Relaxed crystal structures

NiSeO4·H2O (C2/c), relaxed in r2SCAN+U+rVV10:
{"group": "C2/c", "cell": {"a": 6.899, "b": 7.976, "c": 7.465, "beta": 117.26}, "sites": [["Ni", "4a", 0, 0, 0], ["H", "8f", 0.1303, 0.1991, 0.3002], ["Se", "4e", 0, 0.663, 0.25], ["O", "4e", 0, 0.1251, 0.25], ["O", "8f", 0.1244, 0.2175, 0.6526], ["O", "8f", 0.1845, 0.452, 0.9283]]}

Ni(OH)3 (R3), relaxed in r2SCAN+U+rVV10:
{"group": "R3", "cell": {"a": 5.069, "c": 12.925}, "sites": [["Ni", "3a", 0, 0, 0], ["Ni", "3a", 0, 0, 0.502], ["O", "9b", 0.3514, 0.9811, 0.2495], ["O", "9b", 0.981, 0.6318, 0.7536], ["H", "9b", 0.2048, 0.8683, 0.3048], ["H", "9b", 0.1031, 0.7851, 0.8057]]}

Ni(OH)3 (P1), relaxed in r2SCAN+U+rVV10:
{"group": "P1", "cell": {"a": 4.843, "b": 4.874, "c": 5.067, "alpha": 65.32, "beta": 66.04, "gamma": 63.24}, "sites": [["Ni", "1a", 0, 0, 0], ["Ni", "1a", 0.4947, 0.5044, 0.4985], ["O", "1a", 0.1009, 0.3755, 0.7623], ["O", "1a", 0.2206, 0.9191, 0.2665], ["O", "1a", 0.39, 0.758, 0.7851], ["O", "1a", 0.6111, 0.2524, 0.2105], ["O", "1a", 0.7814, 0.0889, 0.7248], ["O", "1a", 0.8929, 0.6287, 0.2385], ["H", "1a", 0.0345, 0.4737, 0.9224], ["H", "1a", 0.0427, 0.9919, 0.4395], ["H", "1a", 0.4658, 0.1373, 0.2628], ["H", "1a", 0.4729, 0.5696, 0.9486], ["H", "1a", 0.654, 0.9496, 0.797], ["H", "1a", 0.988, 0.5508, 0.4054]]}
